Relaxed structures from a DFT study of interstitial Cl in amorphous InGaZnO4 of low density (5.24 g/cm³)

They can include metastable forms and reference structures, such as a clean host or a free molecule. Learned potentials proposed many of the starting structures, and made any amorphous part.

A periodic cell (ClGa24In24O96Zn24, charge -1), relaxed in r2SCAN:
169
Lattice="13.1922 0 0 0 13.1922 0 0 0 13.1922" pbc="T T T"
O 3.628 1.851 0.069
O 6.128 8.294 0.305
O 11.499 2.681 0.405
O 9.836 6.829 0.403
Ga 8.197 0.787 0.459
O 12.296 11.729 0.49
O 2.69 12.631 0.513
In 11.561 0.497 0.591
Zn 12.909 3.988 0.775
O 7.192 5.39 0.928
O 0.484 0.829 1.062
Ga 9.91 3.351 1.124
O 12.859 5.953 1.231
O 8.47 2.307 1.444
O 1.423 9.819 1.538
Zn 7.232 11.203 1.488
In 1.023 11.896 1.594
Zn 4.397 6.258 1.741
O 5.334 12.151 1.683
O 3.262 4.618 1.778
O 8.318 12.757 1.821
In 4.06 0.594 1.967
O 2.688 7.314 2.054
In 10.857 6.517 2.183
Zn 5.936 8.63 2.211
Zn 0.992 2.143 2.381
O 10.319 4.493 2.493
In 1.473 5.677 2.474
O 10.95 0.443 2.623
Ga 7.447 5.902 2.633
O 4.265 9.584 2.608
O 0.397 3.887 2.828
Ga 2.556 8.994 2.794
O 5.436 1.973 2.924
O 7.261 9.857 2.853
O 2.75 1.849 2.988
Zn 7.299 2.434 2.959
O 5.784 6.753 2.984
Zn 4.046 3.346 3.067
O 8.909 6.919 3.196
Ga 9.247 0.006 3.379
O 3.032 12.337 3.417
O 7.175 4.307 3.546
O 0.106 11.913 3.452
O 11.909 7.581 3.661
In 4.833 11.268 3.669
Ga 12.259 0.155 3.905
Zn 8.336 8.722 3.984
O 0.359 1.454 4.216
O 8.672 1.564 4.235
Zn 10.043 4.575 4.375
O 6.05 12.799 4.411
O 1.301 6.26 4.468
O 1.824 9.292 4.478
O 9.129 11.755 4.512
O 4.089 4.406 4.637
Zn 11.457 9.086 4.641
Zn 5.053 6.034 4.726
In 2.258 0.518 4.771
Zn 5.425 1.296 4.975
In 0.043 3.433 4.973
O 11.84 4.989 4.992
Ga 12.745 6.54 4.961
Zn 0.768 10.856 4.97
O 9.72 9.265 5.348
O 11.29 0.11 5.405
Ga 7.17 4.133 5.359
O 4.264 7.65 5.372
O 5.614 10.323 5.382
O 7.329 8.058 5.525
In 7.28 11.567 5.56
O 3.673 1.659 5.722
In 2.268 7.663 5.712
O 8.884 4.683 5.788
O 12.256 10.302 5.832
O 6.708 2.483 5.949
Zn 10.583 11.528 5.851
Ga 5.671 8.629 5.998
Ga 8.311 1.547 6.071
Ga 3.426 3.471 6.079
O 1.457 12.287 6.134
O 1.64 3.86 6.23
O 6.329 5.553 6.178
Zn 8.16 6.463 6.221
O 0.046 7.468 6.526
O 12.429 2.727 6.803
O 7.917 13.13 6.758
Ga 9.288 9.018 7.12
In 11.368 1.079 7.227
O 9.506 2.226 7.353
Zn 12.433 9.149 7.528
O 7.981 10.378 7.477
O 4.34 3.864 7.585
O 9.198 7.251 7.614
O 2.529 7.138 7.775
Cl 5.284 12.293 7.781
O 10.454 12.408 7.761
Zn 0.63 3.427 7.883
Zn 5.982 4.812 7.947
O 5.558 8.58 7.874
Ga 1.184 12.182 7.92
Ga 0.797 6.687 8.139
O 10.649 9.634 8.256
Zn 8.518 12.306 8.323
O 13.033 0.221 8.54
O 0.294 10.621 8.53
Ga 9.185 3.447 8.719
O 7.747 4.614 8.718
Ga 6.845 9.58 8.733
O 0.182 5.163 8.883
In 4.146 7.661 9.139
O 2.5 12.433 9.117
O 13.068 7.901 9.189
In 11.633 11.545 9.204
O 1.785 2.783 9.267
O 4.952 5.683 9.441
In 3.698 3.83 9.525
O 10.297 4.812 9.493
In 8.761 6.423 9.513
O 3.089 9.447 9.616
O 8.002 8.546 9.745
In 4.162 11.29 9.694
Zn 2.652 1.019 9.755
Zn 11.873 6.212 9.908
O 4.318 1.899 9.981
Zn 9.901 9.244 10.097
O 9.5 2.311 10.225
In 1.075 9.307 10.166
O 6.154 10.507 10.15
O 8.482 12.535 10.195
Ga 12.95 0.96 10.294
O 12.423 2.688 10.45
O 10.439 7.335 10.649
O 11.434 13.153 10.661
Ga 9.667 0.579 10.843
In 0.806 4.021 10.845
O 11.494 10.261 10.784
O 2.671 4.843 11.047
O 5.296 7.864 10.964
O 1.294 0.738 11.266
In 10.822 3.695 11.273
Zn 6.854 12.172 11.259
In 5.728 5.694 11.431
O 7.731 6.226 11.381
O 4.707 12.539 11.351
O 12.434 5.276 11.638
In 5.183 1.61 11.78
In 7.109 9.107 11.763
O 5.192 3.756 11.929
O 1.399 7.826 11.948
O 0.875 10.488 11.897
O 9.136 9.405 12.085
O 6.927 0.735 12.368
Ga 10.337 8.095 12.389
Ga 12.255 10.41 12.43
Ga 4.52 8.035 12.641
O 9.767 0.591 12.693
O 9.471 4.186 12.72
Zn 13.08 6.895 12.696
O 3.566 9.583 12.765
O 6.651 10.943 12.812
O 1.28 3.226 12.941
In 3.326 4.1 12.927
Ga 1.859 1.171 12.95
Ga 8.492 5.709 12.959
O 4.273 6.238 12.975
O 11.968 8.634 13.038
Ga 1.759 9.27 13.011
In 4.503 11.426 13.12

A periodic cell (ClGa24In24O96Zn24, charge -1), relaxed in HSE06:
169
Lattice="13.1922 0 0 0 13.1922 0 0 0 13.1922" pbc="T T T"
O 3.626 1.837 0.073
O 6.112 8.313 0.278
O 9.847 6.804 0.385
Ga 8.205 0.796 0.456
O 11.511 2.657 0.484
O 12.289 11.733 0.471
O 2.679 12.626 0.528
In 11.551 0.495 0.616
Zn 12.915 3.975 0.799
O 7.21 5.381 0.917
O 0.481 0.823 1.061
Ga 9.922 3.348 1.138
O 12.864 5.945 1.237
O 8.475 2.312 1.44
O 1.43 9.828 1.524
Zn 7.236 11.211 1.478
In 0.995 11.892 1.565
Zn 4.375 6.266 1.721
O 5.319 12.147 1.675
O 3.252 4.621 1.769
O 8.329 12.763 1.814
In 4.058 0.581 1.985
O 2.67 7.315 2.064
In 10.836 6.509 2.176
Zn 5.929 8.631 2.193
Zn 0.998 2.128 2.392
O 10.316 4.499 2.503
In 1.471 5.676 2.479
O 10.957 0.404 2.64
Ga 7.441 5.898 2.619
O 4.262 9.583 2.628
O 0.42 3.881 2.845
Ga 2.554 8.999 2.787
O 7.261 9.851 2.828
O 5.435 1.966 2.921
O 2.755 1.837 2.988
Zn 7.299 2.441 2.952
O 5.777 6.745 2.959
Zn 4.038 3.342 3.067
O 8.898 6.929 3.155
O 0.136 11.921 3.441
Ga 9.245 13.186 3.383
O 7.175 4.312 3.543
O 3.08 12.351 3.456
O 11.881 7.544 3.671
In 4.854 11.263 3.669
Ga 12.276 0.144 3.913
Zn 8.319 8.71 3.975
O 0.373 1.444 4.227
O 8.677 1.55 4.237
Zn 10.081 4.563 4.396
O 6.064 12.79 4.41
O 1.302 6.27 4.464
O 1.827 9.284 4.474
O 9.127 11.761 4.536
O 4.088 4.406 4.636
Zn 11.431 9.069 4.635
Zn 5.065 6.035 4.721
In 2.27 0.509 4.783
Zn 5.43 1.291 4.967
In 0.067 3.415 4.983
O 11.872 4.964 5.015
Ga 12.75 6.527 4.962
Zn 0.775 10.854 4.97
O 11.32 0.101 5.416
Ga 7.181 4.133 5.35
O 4.265 7.644 5.385
O 9.703 9.243 5.351
O 5.639 10.325 5.377
O 7.301 8.029 5.497
In 7.28 11.583 5.574
O 3.675 1.66 5.714
In 2.274 7.662 5.699
O 8.885 4.695 5.774
O 12.254 10.287 5.809
O 6.724 2.483 5.933
Zn 10.596 11.531 5.86
Ga 5.669 8.633 5.995
Ga 8.314 1.542 6.07
Ga 3.435 3.468 6.075
O 1.458 12.287 6.142
O 1.651 3.852 6.23
O 6.326 5.53 6.18
Zn 8.145 6.462 6.235
O 0.042 7.464 6.521
O 12.446 2.708 6.803
O 7.906 13.137 6.772
Ga 9.29 9.021 7.125
In 11.376 1.078 7.223
O 9.516 2.227 7.344
Zn 12.437 9.165 7.526
O 7.983 10.372 7.488
O 4.33 3.847 7.594
O 9.163 7.264 7.631
O 2.526 7.166 7.764
Cl 5.271 12.269 7.773
O 10.466 12.415 7.771
Zn 0.631 3.447 7.886
O 5.563 8.581 7.87
Ga 1.186 12.194 7.927
Zn 5.973 4.799 7.951
Ga 0.8 6.703 8.127
O 10.65 9.637 8.251
Zn 8.528 12.308 8.328
O 13.04 0.23 8.546
O 0.29 10.637 8.545
Ga 9.181 3.448 8.707
O 7.752 4.614 8.706
Ga 6.845 9.575 8.739
O 0.197 5.183 8.877
In 4.155 7.664 9.122
O 2.513 12.441 9.109
O 13.086 7.918 9.184
In 11.639 11.558 9.21
O 1.771 2.785 9.281
O 4.929 5.676 9.445
In 3.674 3.826 9.518
O 10.294 4.82 9.474
In 8.753 6.421 9.517
O 3.1 9.448 9.617
In 4.165 11.292 9.691
Zn 2.661 1.019 9.778
O 7.991 8.546 9.764
Zn 11.88 6.227 9.9
O 4.316 1.924 10.018
Zn 9.89 9.241 10.096
O 6.152 10.51 10.145
O 9.505 2.325 10.218
In 1.1 9.304 10.157
O 8.47 12.575 10.196
Ga 12.953 0.972 10.297
O 12.426 2.695 10.49
O 10.428 7.337 10.644
O 11.43 13.174 10.637
Ga 9.671 0.596 10.845
O 11.429 10.308 10.795
In 0.806 4.021 10.861
O 5.291 7.86 10.944
O 2.672 4.812 11.058
In 10.817 3.723 11.238
O 1.29 0.742 11.274
Zn 6.841 12.196 11.255
O 4.697 12.535 11.347
In 5.709 5.694 11.427
O 7.722 6.16 11.362
O 12.439 5.286 11.618
In 5.19 1.642 11.803
In 7.098 9.135 11.763
O 0.849 10.475 11.876
O 5.199 3.769 11.981
O 1.396 7.838 11.95
O 9.113 9.386 12.104
O 6.918 0.753 12.382
Ga 10.321 8.089 12.387
Ga 12.234 10.407 12.417
Ga 4.513 8.049 12.611
O 9.777 0.6 12.694
O 9.515 4.177 12.725
Zn 13.08 6.898 12.706
O 3.563 9.598 12.759
O 6.641 10.961 12.803
O 1.284 3.224 12.949
In 3.323 4.088 12.934
Ga 8.5 5.681 12.941
Ga 1.859 1.165 12.957
O 4.264 6.258 12.957
O 11.952 8.637 13.02
Ga 1.757 9.284 12.999
In 4.498 11.438 13.113
